Relaxed structures from a DFT study of the coincidence interface of C54 TiSi2(001) with bcc Ta(110)

They can include metastable forms and reference structures, such as a clean host or a free molecule. Learned potentials proposed many of the starting structures, and made any amorphous part.

A slab (Si48Ta60Ti24), relaxed in r2SCAN with the first 15 atoms held:
132
Lattice="7.1153 4.1324 0 -7.2 12.3972 0 0 0 28.8713" pbc="T T F"
Ta 0.706 1.514 22.871
Ta 3.558 2.065 22.871
Ta -0.734 3.994 22.871
Ta 2.118 4.545 22.871
Ta 4.97 5.096 22.871
Ta -2.174 6.473 22.871
Ta 0.678 7.024 22.871
Ta 3.53 7.575 22.871
Ta -3.614 8.953 22.871
Ta -0.762 9.504 22.871
Ta 2.09 10.055 22.871
Ta -5.054 11.432 22.871
Ta -2.202 11.983 22.871
Ta 0.65 12.534 22.871
Ta -0.79 15.013 22.871
Si 1.802 3.688 7.221
Si -0.418 4.851 7.221
Si 3.991 5.061 7.189
Si 4.508 7.609 7.189
Ti -0.391 2.08 7.267
Ti -2.872 6.249 7.275
Ti 1.775 6.458 7.267
Si -0.624 7.846 7.262
Si -2.825 8.963 7.266
Si 1.6 9.252 7.317
Ti -5.218 10.37 7.321
Ti -0.598 10.565 7.321
Si 1.994 11.789 7.267
Si -2.991 11.973 7.266
Si -5.192 13.09 7.262
Si -0.694 13.279 7.267
Ti -2.944 14.687 7.275
Si -0.301 15.816 7.317
Ti 5.431 4.264 9.25
Si 3.059 5.703 9.327
Si 5.44 6.968 9.327
Ti 3.068 8.407 9.25
Si 3.005 2.846 9.374
Si -1.621 5.692 9.374
Si 3.024 11.161 9.383
Ti 0.65 12.534 9.389
Si -1.724 13.907 9.383
Si 0.787 1.486 9.454
Ti 0.692 4.269 9.471
Si 0.597 7.053 9.454
Ti -1.712 8.427 9.514
Si -4.012 9.801 9.472
Si 0.661 9.824 9.478
Si -1.804 11.134 9.472
Ti -4.104 12.509 9.514
Si 0.638 15.244 9.478
Ti -1.584 4.241 11.422
Ti 2.968 4.297 11.422
Si 3.032 9.777 11.413
Si -1.732 15.291 11.413
Si 5.471 5.629 11.455
Si 3.029 7.041 11.455
Si 0.619 2.829 11.618
Si 0.765 5.71 11.618
Si -1.716 6.997 11.609
Ti -4.057 8.375 11.583
Si 0.595 11.188 11.598
Ti -1.759 12.561 11.583
Si -4.1 13.938 11.609
Si 0.704 13.88 11.598
Ti 0.669 8.427 11.654
Si -1.663 9.817 11.696
Si -4.153 11.119 11.696
Ti -6.485 12.509 11.654
Si 4.221 3.546 13.317
Si -2.837 4.992 13.317
Ti 4.25 6.335 13.552
Ti 1.813 2.051 13.709
Ti -0.429 6.487 13.709
Ti 1.896 10.36 13.654
Si -0.595 12.016 13.748
Si 1.894 13.052 13.748
Ti -0.597 14.708 13.654
Si 6.317 4.948 13.787
Si -2.882 7.619 13.812
Si 2.182 7.723 13.787
Ti -2.908 10.468 13.837
Si -2.934 13.317 13.812
Si -0.581 3.819 13.93
Si 1.965 4.72 13.93
Si -0.506 9.195 13.937
Si -5.31 11.741 13.937
Ta 4.355 3.613 15.811
Ta 4.144 9.057 15.811
Ta -1.379 2.388 15.952
Ta 2.763 6.15 15.952
Ta -1.528 7.945 16.018
Ta 1.244 8.542 16.035
Ta -5.721 10.014 15.981
Ta -0.094 10.922 15.981
Ta 2.737 11.637 16.038
Ta -7.059 12.394 16.035
Ta -4.288 12.99 16.018
Ta -1.437 13.431 16.038
Ta 1.469 3.108 16.09
Ta -0.085 5.43 16.09
Ta -2.908 10.468 16.437
Ta 3.586 2.129 18.322
Ta -0.75 3.976 18.334
Ta 2.135 4.562 18.334
Ta 4.962 5.093 18.282
Ta -2.202 6.409 18.322
Ta 3.538 7.578 18.282
Ta 2.064 10.037 18.342
Ta 0.65 12.534 18.339
Ta -0.765 15.031 18.342
Ta 0.722 1.513 18.352
Ta 0.662 7.026 18.352
Ta -3.659 8.879 18.4
Ta -0.77 9.48 18.377
Ta -5.046 11.455 18.377
Ta -2.157 12.057 18.4
Ta 4.276 3.598 20.643
Ta 2.824 6.062 20.643
Ta 5.676 6.608 20.643
Ta 4.223 9.073 20.643
Ta 0.012 0.006 20.655
Ta 1.423 3.039 20.66
Ta -0.039 5.499 20.66
Ta -1.473 7.97 20.673
Ta 1.372 8.532 20.655
Ta -5.762 9.921 20.68
Ta -2.908 10.468 20.695
Ta -0.054 11.015 20.68
Ta 2.789 11.554 20.669
Ta -4.343 12.965 20.673
Ta -1.489 13.514 20.669

A slab (Si50Ta60Ti25), relaxed in r2SCAN with the first 15 atoms held:
135
Lattice="7.1153 4.1324 0 -7.2 12.3972 0 0 0 28.8713" pbc="T T F"
Ta 0.701 1.519 22.871
Ta 3.553 2.07 22.871
Ta -0.739 3.998 22.871
Ta 2.113 4.549 22.871
Ta 4.964 5.1 22.871
Ta -2.179 6.478 22.871
Ta 0.673 7.029 22.871
Ta 3.524 7.58 22.871
Ta -3.619 8.957 22.871
Ta -0.767 9.508 22.871
Ta 2.084 10.059 22.871
Ta -5.059 11.437 22.871
Ta -2.207 11.988 22.871
Ta 0.645 12.539 22.871
Ta -0.795 15.018 22.871
Si 2.011 8.357 6.46
Si -0.219 7.336 6.846
Si 4.143 7.36 6.831
Si -3.291 8.852 6.824
Si -2.691 11.359 6.841
Si 2.011 3.091 6.924
Si 4.258 4.444 6.904
Si -0.891 4.788 6.854
Ti 1.793 5.78 6.885
Ti -3.266 6.029 6.943
Ti -0.642 1.923 6.963
Ti -0.419 10.088 6.999
Ti -5.419 10.301 6.996
Si 1.599 11.797 6.959
Si -0.55 12.905 7.014
Si -5.668 13.021 6.954
Ti -3.008 14.133 6.987
Si -0.74 15.7 6.971
Ti -1.805 8.059 8.776
Ti 0.539 3.875 8.909
Ti -4.195 12.201 8.858
Si -1.88 5.341 8.983
Si 3.006 5.259 9.032
Si 0.561 6.631 9.018
Si 5.219 6.643 9.046
Ti 2.877 8.127 8.977
Si -4.155 9.402 9.049
Si -1.82 10.829 9.025
Si 2.921 2.487 9.127
Si 2.795 10.871 9.133
Si -1.785 13.574 9.114
Si 0.628 1.192 9.156
Ti 5.34 3.918 9.18
Si 0.467 14.965 9.197
Si 0.542 9.541 9.256
Ti 0.497 12.224 9.314
Si -1.798 9.364 10.928
Si -4.371 10.844 10.938
Si 0.408 5.231 11.003
Si 3.046 6.718 11.028
Si -1.919 6.788 10.979
Ti -1.782 3.919 11.142
Si 2.802 9.453 11.21
Si 0.524 2.57 11.323
Ti 2.864 3.983 11.255
Si 5.443 5.398 11.261
Ti 0.495 8.014 11.264
Ti -1.837 12.138 11.279
Si -4.133 13.445 11.262
Si -1.886 14.847 11.251
Ti -4.199 8.145 11.521
Si 0.413 10.713 11.466
Ti -6.59 12.231 11.453
Si 0.57 13.62 11.458
Si 1.613 6.116 12.779
Ti -0.887 6.026 13.077
Si 4.128 8.761 13.085
Si 4.317 3.433 13.153
Ti -3.857 11.481 13.203
Ti 4.116 6.041 13.334
Ti -1.291 9.611 13.305
Ti 1.849 1.926 13.419
Ti 1.777 10.002 13.521
Ti -0.657 14.468 13.555
Si -0.509 3.548 13.771
Si 6.296 4.85 13.765
Si -3.031 6.954 13.808
Si 1.099 12.497 13.804
Si 0.328 7.899 14.031
Si -1.424 12.008 13.969
Si -5.989 11.969 14.127
Si 2.235 4.343 14.151
Si -3.704 9.153 14.179
Si -3.032 13.731 14.188
Si 2.67 7.706 14.415
Ta 4.237 3.502 15.846
Ta -2.819 5.043 15.824
Ta 0.007 5.504 15.802
Ta -1.565 7.983 15.846
Ta 5.626 6.539 15.925
Ta -5.653 9.996 15.91
Ta 0.007 11.057 15.949
Ta -2.781 10.612 16.007
Ta 2.729 11.565 16.035
Ta 1.311 2.974 16.065
Ta -4.444 12.926 16.105
Ta 6.996 4.098 16.203
Ta 2.827 5.962 16.167
Ta -1.421 13.49 16.205
Ta 1.3 8.612 16.255
Ta -2.16 6.482 18.244
Ta -0.762 4.011 18.259
Ta 4.92 5.081 18.299
Ta 0.658 6.982 18.339
Ta 3.551 7.613 18.34
Ta -3.594 8.954 18.33
Ta -0.763 9.5 18.31
Ta 0.673 12.559 18.337
Ta 0.682 1.512 18.396
Ta 3.538 2.072 18.372
Ta 2.079 4.502 18.36
Ta 2.118 10.111 18.391
Ta -5.055 11.417 18.375
Ta -2.2 11.992 18.392
Ta -0.797 15.012 18.446
Ta -2.879 4.965 20.637
Ta -0.046 5.514 20.647
Ta 5.659 6.631 20.639
Ta -1.469 7.982 20.641
Ta 1.397 3.044 20.665
Ta 4.244 3.586 20.671
Ta 7.097 4.146 20.682
Ta 2.819 6.067 20.656
Ta -4.31 7.449 20.661
Ta 1.381 8.535 20.662
Ta -5.749 9.923 20.675
Ta -2.898 10.458 20.66
Ta -0.048 11.014 20.666
Ta -4.357 12.949 20.675
Ta -1.5 13.493 20.682

A slab (Si46Ta60Ti23), relaxed in r2SCAN with the first 15 atoms held:
129
Lattice="7.1153 4.1324 0 -7.2 12.3972 0 0 0 28.8713" pbc="T T F"
Ta 0.701 1.519 22.871
Ta 3.552 2.07 22.871
Ta -0.739 3.998 22.871
Ta 2.112 4.549 22.871
Ta 4.964 5.1 22.871
Ta -2.179 6.477 22.871
Ta 0.672 7.028 22.871
Ta 3.524 7.579 22.871
Ta -3.619 8.957 22.871
Ta -0.768 9.508 22.871
Ta 2.084 10.059 22.871
Ta -5.059 11.436 22.871
Ta -2.208 11.987 22.871
Ta 0.644 12.538 22.871
Ta -0.796 15.018 22.871
Si 1.404 1.304 7.448
Si 6.313 3.99 7.445
Si -1.189 8.385 7.397
Si -3.395 9.468 7.382
Si 1.065 9.716 7.442
Ti -1.154 11.107 7.448
Si 1.508 12.257 7.433
Si -3.609 12.597 7.379
Si -1.344 13.876 7.432
Ti 3.671 2.898 7.49
Si 1.187 4.204 7.473
Si -1.011 5.325 7.466
Si 3.439 5.634 7.501
Ti -3.402 6.757 7.493
Ti 1.206 6.944 7.517
Si 3.848 8.139 7.496
Ti -5.747 10.936 7.479
Ti -1.067 2.604 7.551
Ti 4.888 4.821 9.505
Ti 2.442 8.96 9.538
Ti 0.089 13.046 9.463
Si 2.415 3.435 9.632
Si 2.445 6.213 9.649
Si -0.011 7.551 9.647
Ti -2.287 8.946 9.641
Si -4.563 10.329 9.644
Si 0.096 10.327 9.579
Si -2.346 11.705 9.57
Si 2.436 11.691 9.608
Si -2.268 14.541 9.597
Si 0.107 15.82 9.583
Si 0.222 2.04 9.653
Ti 0.086 4.77 9.719
Si -2.233 6.187 9.654
Si 4.809 7.532 9.66
Ti -4.644 13.096 9.674
Si 0.167 14.407 11.558
Si 4.848 3.487 11.742
Si 4.889 6.109 11.741
Si -2.444 7.601 11.745
Si 2.455 7.586 11.708
Si -2.13 10.373 11.68
Si 2.355 10.381 11.711
Si 0.161 11.646 11.719
Ti -2.177 13.145 11.719
Ti 0.224 0.606 11.802
Si 2.619 2.136 11.804
Ti -2.343 4.794 11.835
Ti 2.42 4.842 11.805
Si -0.035 6.207 11.764
Ti 0.074 8.896 11.831
Si -4.489 11.709 11.787
Si 0.032 3.358 11.851
Ti -4.674 8.989 11.902
Ti -0.861 15.065 13.692
Si 1.155 6.64 13.818
Ti 3.718 6.962 13.82
Si 2.915 9.598 13.834
Ti -2.741 11.517 13.815
Ti 1.131 2.277 13.889
Si 5.696 5.186 13.895
Ti -1.469 6.742 13.852
Si -5.468 11.974 13.941
Si 0.076 12.628 13.892
Si -1.011 4.083 14.024
Si -3.344 14.139 13.954
Si -3.331 8.85 14.133
Si -0.933 9.429 14.176
Si 2.272 4.55 14.336
Ta 1.318 8.528 15.761
Ta -5.751 9.917 15.789
Ta 4.374 3.649 15.87
Ta 2.756 11.446 15.906
Ta -1.512 13.489 15.95
Ta 0.056 0.064 15.968
Ta -2.843 4.921 15.975
Ta -0.027 5.543 16.024
Ta -0.11 11.031 16.02
Ta -1.403 2.501 16.052
Ta -4.319 12.952 16.055
Ta 2.797 6.159 16.231
Ta -1.576 7.944 16.237
Ta -2.904 10.424 16.187
Ta 1.483 3.1 16.328
Ta 3.585 2.106 18.336
Ta 4.967 5.089 18.336
Ta 0.657 7.074 18.33
Ta -3.657 8.911 18.346
Ta 2.05 10.048 18.252
Ta -5.063 11.39 18.3
Ta -2.186 12.04 18.341
Ta 0.655 12.561 18.26
Ta -0.783 15.024 18.29
Ta 0.688 1.453 18.392
Ta -0.72 3.997 18.391
Ta 2.122 4.593 18.419
Ta -2.217 6.413 18.385
Ta 3.558 7.625 18.391
Ta -0.764 9.529 18.368
Ta 1.373 8.561 20.648
Ta 2.778 11.573 20.648
Ta -1.501 13.507 20.645
Ta 1.349 14.044 20.637
Ta -1.437 2.472 20.68
Ta 1.416 3.028 20.686
Ta 4.274 3.584 20.673
Ta -0.038 5.52 20.683
Ta 2.817 6.069 20.686
Ta -1.476 8.001 20.672
Ta 4.222 9.093 20.673
Ta -2.922 10.476 20.667
Ta -0.065 11.035 20.651
Ta -4.347 12.945 20.655
Ta -0.079 16.516 20.655

A slab (Si48Ta60Ti24), relaxed in r2SCAN with the first 15 atoms held:
132
Lattice="7.1153 4.1324 0 -7.2 12.3972 0 0 0 28.8713" pbc="T T F"
Ta 0.701 1.52 22.871
Ta 3.553 2.071 22.871
Ta -0.739 3.999 22.871
Ta 2.113 4.55 22.871
Ta 4.965 5.101 22.871
Ta -2.179 6.479 22.871
Ta 0.673 7.03 22.871
Ta 3.525 7.581 22.871
Ta -3.619 8.958 22.871
Ta -0.767 9.509 22.871
Ta 2.085 10.06 22.871
Ta -5.059 11.438 22.871
Ta -2.207 11.989 22.871
Ta 0.645 12.54 22.871
Ta -0.795 15.019 22.871
Ti -0.053 1.727 7.233
Si -0.035 4.462 7.195
Si 1.96 8.731 7.208
Si 2.33 11.26 7.193
Si 2.193 3.321 7.287
Si 4.583 4.506 7.314
Ti -2.503 5.833 7.342
Si 0.004 7.096 7.325
Si 4.861 7.175 7.298
Si -2.827 8.775 7.309
Ti -5.139 9.911 7.284
Ti -0.317 10.061 7.341
Si -2.762 11.436 7.263
Si -4.958 12.552 7.266
Si -0.585 12.873 7.277
Ti -2.796 14.184 7.299
Si -0.343 15.552 7.25
Ti 2.323 5.974 7.356
Ti 0.867 12.059 9.247
Ti -1.42 7.942 9.297
Ti 3.414 7.943 9.286
Si 1.068 1.056 9.378
Si -1.292 2.38 9.425
Si -1.264 5.187 9.415
Si -3.802 6.609 9.356
Si 0.97 9.276 9.365
Si -1.561 10.688 9.407
Si -1.521 13.505 9.42
Si 0.807 14.8 9.382
Si 3.285 2.449 9.547
Ti 5.753 3.823 9.49
Ti 1.04 3.861 9.473
Si 3.5 5.203 9.49
Si 1.013 6.55 9.492
Si -3.851 9.347 9.459
Ti -3.867 12.082 9.551
Si 1.071 2.359 11.424
Si 3.329 9.369 11.376
Si 0.935 10.666 11.375
Si -1.445 6.578 11.536
Si 3.404 6.62 11.548
Si -1.405 9.303 11.542
Ti -6.249 11.995 11.524
Ti -1.657 12.075 11.527
Si 0.898 13.399 11.487
Ti -1.175 3.802 11.577
Si 5.88 5.266 11.632
Ti -3.815 7.911 11.592
Ti 0.979 7.978 11.613
Si -1.526 14.756 11.568
Si 1.154 5.239 11.704
Si -3.997 10.617 11.67
Ti 3.475 3.857 11.771
Si -3.892 13.57 11.825
Si -2.653 4.626 13.316
Si -0.222 11.298 13.303
Ti 0.624 1.425 13.643
Si 5.666 3.777 13.607
Ti 2.127 10.027 13.566
Ti 4.615 6.085 13.741
Ti -0.141 6.192 13.682
Ti -2.724 9.775 13.672
Ti -0.314 13.948 13.662
Si 2.377 7.425 13.844
Si 1.875 12.632 13.809
Si -2.652 7.094 13.869
Si -0.224 8.86 13.865
Si -5.242 11.421 13.948
Si 2.194 4.641 13.991
Si 3.176 2.288 14.051
Si -2.376 12.297 14.087
Si -0.557 3.725 14.227
Ta -2.848 4.936 15.823
Ta -0.062 11.051 15.81
Ta -0.119 16.438 15.909
Ta 1.416 3 16.021
Ta 4.217 3.695 15.959
Ta -4.263 7.452 16.018
Ta -1.46 8.01 15.989
Ta 1.357 8.541 16.032
Ta -5.734 9.884 16.004
Ta -4.444 13 15.985
Ta 2.793 6.102 16.061
Ta -1.565 13.629 16.103
Ta -0.013 5.423 16.219
Ta 5.703 6.522 16.235
Ta -2.928 10.61 16.154
Ta 0.694 1.489 18.346
Ta 3.549 2.083 18.329
Ta -2.182 6.473 18.313
Ta 3.534 7.598 18.34
Ta -0.763 9.542 18.303
Ta 2.087 10.074 18.323
Ta -5.043 11.439 18.342
Ta -2.191 11.998 18.345
Ta 0.635 12.538 18.305
Ta -0.752 15.039 18.34
Ta -0.755 4.002 18.396
Ta 2.089 4.542 18.384
Ta 4.909 5.046 18.383
Ta 0.679 7.086 18.378
Ta -3.62 8.926 18.355
Ta -4.321 7.444 20.65
Ta 1.412 3.029 20.676
Ta 4.253 3.58 20.67
Ta -0.04 5.521 20.674
Ta 2.811 6.076 20.678
Ta 5.668 6.618 20.672
Ta -1.474 8.002 20.652
Ta 1.375 8.558 20.653
Ta 4.222 9.106 20.663
Ta -2.906 10.477 20.657
Ta -0.053 11.028 20.653
Ta -4.363 12.952 20.659
Ta -1.504 13.496 20.654
Ta 1.356 14.045 20.661
Ta -0.09 16.522 20.661

A slab (Si48Ta60Ti24), relaxed in r2SCAN with the first 15 atoms held:
132
Lattice="7.1153 4.1324 0 -7.2 12.3972 0 0 0 28.8713" pbc="T T F"
Ta 0.706 1.514 22.871
Ta 3.558 2.065 22.871
Ta -0.734 3.994 22.871
Ta 2.118 4.545 22.871
Ta 4.97 5.096 22.871
Ta -2.174 6.473 22.871
Ta 0.678 7.024 22.871
Ta 3.53 7.575 22.871
Ta -3.614 8.953 22.871
Ta -0.762 9.504 22.871
Ta 2.09 10.055 22.871
Ta -5.054 11.432 22.871
Ta -2.202 11.983 22.871
Ta 0.65 12.534 22.871
Ta -0.79 15.013 22.871
Si 1.671 1.158 7.248
Si 6.548 3.94 7.237
Si 1.454 4.132 7.218
Si -0.744 5.22 7.237
Si -0.931 8.392 7.243
Si -3.313 12.432 7.243
Si -1.061 13.818 7.223
Ti -0.802 2.519 7.35
Ti 3.901 2.77 7.307
Si 3.692 5.532 7.27
Ti -3.056 6.712 7.324
Ti 1.472 6.875 7.251
Si 4.125 8.063 7.343
Si -3.107 9.48 7.287
Si 1.381 9.63 7.254
Ti -5.537 10.821 7.312
Ti -0.831 11.084 7.291
Si 1.827 12.169 7.252
Ti 5.118 4.741 9.303
Ti 0.381 13.006 9.264
Si 2.661 3.341 9.435
Si 2.7 6.155 9.404
Si 0.295 7.5 9.366
Ti 2.734 8.858 9.388
Si -4.29 10.272 9.429
Si 0.403 10.299 9.391
Si -2.082 11.622 9.445
Si 2.776 11.577 9.402
Si -2.037 14.36 9.373
Si 0.329 15.774 9.385
Si 0.464 1.974 9.474
Ti 0.362 4.684 9.477
Si -1.901 6.084 9.545
Si 5.069 7.453 9.499
Ti -4.406 13 9.488
Ti -1.99 8.859 9.558
Si 5.192 3.328 11.384
Si 0.315 6.205 11.413
Si 0.337 14.386 11.384
Ti -4.168 8.846 11.528
Ti 0.415 8.945 11.514
Si 2.808 10.291 11.526
Si 0.391 11.673 11.502
Ti 0.411 0.57 11.63
Si 2.803 2.001 11.619
Ti 2.551 4.765 11.578
Si 5.094 6.057 11.558
Si 2.62 7.435 11.589
Si -4.399 11.605 11.624
Ti -2.019 13.03 11.61
Si 0.23 3.292 11.694
Si -1.832 10.344 11.652
Ti -2.09 4.686 11.762
Si -1.939 7.364 11.813
Si 4.014 3.908 13.313
Si -5.58 9.65 13.307
Ti 0.769 7.13 13.631
Si 2.83 8.896 13.584
Ti -0.833 15.047 13.575
Ti 1.477 2.362 13.733
Ti 3.864 6.594 13.729
Ti 1.622 11.118 13.655
Ti -3.055 11.155 13.718
Si 6.094 5.255 13.847
Si -0.559 12.44 13.809
Si -0.562 9.513 13.937
Si -5.574 12.089 13.879
Si -3.197 13.841 13.881
Si -0.849 3.896 13.976
Si -1.771 6.252 14.028
Si -3.431 8.627 14.085
Si 1.932 4.83 14.228
Ta 4.239 3.621 15.819
Ta 1.338 14.019 15.809
Ta 1.414 8.639 15.902
Ta 4.273 8.992 15.944
Ta 0.024 0.013 16.029
Ta -0.038 5.544 16.009
Ta -1.379 7.938 15.973
Ta -0.095 11.05 16
Ta -4.362 12.932 16.007
Ta -1.564 13.483 16.014
Ta -1.413 2.453 16.061
Ta 2.847 11.452 16.109
Ta 1.406 3.133 16.244
Ta 2.794 6.162 16.233
Ta -2.91 10.321 16.177
Ta 3.562 2.077 18.319
Ta 4.959 5.083 18.339
Ta -2.171 6.462 18.323
Ta 0.682 7.057 18.341
Ta -3.635 8.941 18.348
Ta -0.78 9.501 18.34
Ta 2.043 10.034 18.339
Ta -5.063 11.398 18.31
Ta 0.654 12.534 18.304
Ta -0.795 15.002 18.319
Ta 0.696 1.457 18.384
Ta -0.712 4.007 18.38
Ta 2.135 4.551 18.398
Ta 3.585 7.636 18.38
Ta -2.202 12.019 18.36
Ta -1.501 13.498 20.65
Ta -1.433 2.471 20.677
Ta 1.418 3.025 20.675
Ta 4.273 3.573 20.664
Ta -2.874 4.966 20.668
Ta -0.034 5.517 20.675
Ta 2.825 6.061 20.672
Ta -4.319 7.445 20.655
Ta -1.459 7.989 20.658
Ta 1.383 8.552 20.659
Ta -2.916 10.464 20.658
Ta -0.064 11.028 20.66
Ta -4.348 12.941 20.655
Ta 1.345 14.045 20.654
Ta -0.083 16.516 20.654

A periodic cell (Si72Ta60Ti36), relaxed in r2SCAN with the first 33 atoms held:
168
Lattice="7.1153 4.1324 0 -7.2 12.3972 0 -0.6965 -0.1469 22.2986" pbc="T T T"
Si 5.136 3.379 0.987
Si 0.33 5.937 0.998
Si -2.152 10.415 0.983
Si 0.404 11.298 0.982
Si 2.754 1.818 1.12
Ti 2.733 4.659 1.114
Si -2.345 7.403 1.136
Si 2.709 7.499 1.115
Si 0.618 14.316 1.117
Si 0.419 3.115 1.19
Si 5.051 6.202 1.182
Ti 0.258 8.64 1.23
Ti -1.999 13.075 1.227
Ti 0.415 0.424 1.258
Ti -2.066 4.758 1.258
Ti -4.425 8.789 1.343
Si 2.67 10.135 1.578
Si -4.4 11.58 1.579
Ta 2.035 4.507 20.797
Ta -0.79 9.544 21.129
Ta -2.353 11.867 21.123
Ta 0.564 1.54 21.18
Ta -0.773 4.052 21.248
Ta 4.842 4.965 21.238
Ta -2.115 6.433 21.182
Ta 0.659 7.025 21.202
Ta 3.507 7.469 21.18
Ta -3.794 14.383 21.203
Ta -1.022 14.981 21.169
Ta -3.633 8.828 21.257
Ta 0.491 12.584 21.256
Ta 2.095 10.055 21.386
Ta -5.242 11.346 21.386
Si -0.778 3.963 3.347
Si 3.976 3.995 3.261
Si 1.488 5.32 3.255
Si 6.242 5.366 3.334
Ti -0.861 6.708 3.294
Si 1.53 8.114 3.335
Si -0.925 9.448 3.331
Si -0.805 12.273 3.315
Si -3.269 13.608 3.343
Ti -0.872 15.017 3.27
Ti 1.575 2.571 3.354
Ti 3.887 6.749 3.352
Si 1.468 13.601 3.432
Si -3.211 5.326 3.481
Si -3.209 8.124 3.451
Ti -3.159 10.843 3.492
Ti 1.428 10.878 3.479
Si -5.634 12.268 3.482
Si 3.861 5.32 5.446
Ti 1.52 6.705 5.443
Si -0.903 13.624 5.441
Si 1.517 1.236 5.547
Ti -0.842 2.592 5.509
Ti 3.921 2.616 5.472
Si 1.577 4.001 5.453
Si 6.327 3.991 5.455
Si -0.894 5.329 5.488
Si -0.836 8.125 5.475
Si 3.935 8.104 5.549
Si 1.493 9.433 5.526
Ti -0.858 10.872 5.49
Si -3.216 12.283 5.543
Si 1.56 12.263 5.549
Ti -3.214 6.718 5.569
Si -3.246 9.458 5.603
Ti -5.603 10.859 5.559
Si 2.676 3.261 7.617
Ti 0.34 4.622 7.595
Ti 5.083 4.677 7.584
Si 2.731 6.048 7.583
Si -4.438 7.422 7.648
Si 0.318 7.428 7.561
Si 0.371 10.21 7.619
Si -6.87 11.591 7.603
Ti 0.309 12.942 7.604
Si -2.059 14.274 7.572
Si 0.376 1.928 7.675
Si -2.083 3.267 7.681
Si -1.978 6.028 7.745
Ti -2.017 8.774 7.729
Ti 2.705 8.788 7.674
Si -4.384 10.2 7.684
Si -2.088 11.531 7.669
Ti -4.454 12.924 7.656
Si 5.132 3.236 9.611
Si 0.268 6.073 9.562
Si 0.287 14.361 9.64
Ti 0.382 8.86 9.731
Ti 0.352 0.519 9.826
Si 2.751 1.923 9.784
Ti 2.544 4.682 9.752
Si 5.056 6.02 9.764
Si 2.575 7.32 9.784
Ti -4.251 8.783 9.77
Si 2.756 10.255 9.759
Si -4.444 11.555 9.823
Si 0.34 11.576 9.754
Ti -2.056 12.955 9.815
Si 0.202 3.26 9.858
Si -1.902 10.238 9.86
Ti -2.141 4.632 9.964
Si -1.953 7.324 9.993
Si 3.967 3.856 11.533
Si -5.661 9.578 11.561
Ti 0.609 7.017 11.797
Si 2.697 8.78 11.769
Ti -0.899 14.986 11.816
Ti 1.439 2.3 11.9
Ti 3.816 6.53 11.926
Ti 1.576 11.049 11.904
Ti -3.118 11.09 11.922
Si 6.057 5.21 12.039
Si -0.641 12.363 12.032
Si -0.628 9.452 12.145
Si -5.642 12.028 12.092
Si -3.251 13.777 12.088
Si -0.88 3.882 12.176
Si -1.923 6.245 12.261
Si -3.516 8.595 12.344
Si 1.86 4.763 12.414
Ta 4.152 3.552 14.037
Ta -2.944 4.819 14.138
Ta 1.322 8.585 14.105
Ta -5.852 9.837 14.062
Ta -1.489 2.409 14.246
Ta -0.12 5.505 14.211
Ta -1.463 7.915 14.204
Ta -0.177 10.989 14.226
Ta -7.263 12.35 14.239
Ta -4.444 12.888 14.221
Ta -1.637 13.43 14.238
Ta 1.322 3.079 14.424
Ta 2.713 6.108 14.418
Ta -4.35 7.289 14.37
Ta -3.004 10.293 14.421
Ta 4.882 5.04 16.524
Ta 0.611 7.032 16.534
Ta -3.733 14.405 16.523
Ta -0.905 14.956 16.546
Ta 0.603 1.414 16.594
Ta -0.8 3.966 16.566
Ta 2.058 4.508 16.576
Ta -2.226 6.417 16.554
Ta 3.502 7.6 16.578
Ta -3.722 8.891 16.616
Ta -0.844 9.466 16.572
Ta 1.98 10.007 16.595
Ta -5.169 11.346 16.556
Ta -2.308 11.951 16.593
Ta 0.557 12.491 16.553
Ta 1.298 2.925 18.82
Ta 4.179 3.513 18.829
Ta -0.107 5.504 18.845
Ta 2.791 6.086 18.81
Ta -1.616 13.455 18.838
Ta -1.512 2.433 18.885
Ta -2.925 4.938 18.87
Ta -4.409 7.394 18.928
Ta -1.52 7.947 18.857
Ta 1.328 8.562 18.882
Ta -5.86 9.873 18.916
Ta -3.029 10.409 18.877
Ta -0.134 11.006 18.874
Ta -7.312 12.33 18.854
Ta -4.471 12.846 18.882
